Relaxed crystal structures

CeFe2Ga8 (Pbam), relaxed in r2SCAN:
{"group": "Pbam", "cell": {"a": 12.401, "b": 14.227, "c": 4.087}, "sites": [["Ce", "4g", 0.156, 0.1822, 0], ["Fe", "4g", 0.0315, 0.5868, 0], ["Fe", "4g", 0.1495, 0.9013, 0], ["Ga", "2a", 0, 0, 0], ["Ga", "2d", 0, 0.5, 0.5], ["Ga", "4g", 0.0958, 0.7434, 0], ["Ga", "4g", 0.1678, 0.4527, 0], ["Ga", "4h", 0.0228, 0.8667, 0.5], ["Ga", "4h", 0.0506, 0.3187, 0.5], ["Ga", "4h", 0.1637, 0.6209, 0.5], ["Ga", "4h", 0.1687, 0.0086, 0.5], ["Ga", "4h", 0.2357, 0.8252, 0.5]]}

CeFe2Al8 (Pbam), relaxed in r2SCAN:
{"group": "Pbam", "cell": {"a": 12.427, "b": 14.266, "c": 4.042}, "sites": [["Ce", "4g", 0.1602, 0.1805, 0], ["Fe", "4g", 0.032, 0.587, 0], ["Fe", "4g", 0.1482, 0.9012, 0], ["Al", "2a", 0, 0, 0], ["Al", "2d", 0, 0.5, 0.5], ["Al", "4g", 0.0925, 0.7453, 0], ["Al", "4g", 0.1679, 0.4532, 0], ["Al", "4h", 0.0247, 0.8677, 0.5], ["Al", "4h", 0.0488, 0.3205, 0.5], ["Al", "4h", 0.1589, 0.6211, 0.5], ["Al", "4h", 0.1668, 0.0065, 0.5], ["Al", "4h", 0.2324, 0.8265, 0.5]]}

Ce2Fe12P7 (P-6), relaxed in r2SCAN:
{"group": "P-6", "cell": {"a": 8.994, "c": 3.74}, "sites": [["Ce", "1a", 0, 0, 0], ["Ce", "1d", "1/3", "2/3", 0.5], ["Fe", "3j", 0.0888, 0.3937, 0], ["Fe", "3j", 0.3893, 0.2084, 0], ["Fe", "3k", 0.0471, 0.7649, 0.5], ["Fe", "3k", 0.5517, 0.1209, 0.5], ["P", "1e", "2/3", "1/3", 0], ["P", "3j", 0.0781, 0.6425, 0], ["P", "3k", 0.2647, 0.0399, 0.5]]}
